Relaxed crystal structures

MnFeGaSe4 (I-4), relaxed in r2SCAN:
{"group": "I-4", "cell": {"a": 5.629, "c": 10.913}, "sites": [["Mn", "2a", 0, 0, 0], ["Ga", "2b", 0, 0, 0.5], ["Fe", "2c", 0, 0.5, 0.25], ["Se", "8g", 0.2606, 0.2514, 0.1324]]}
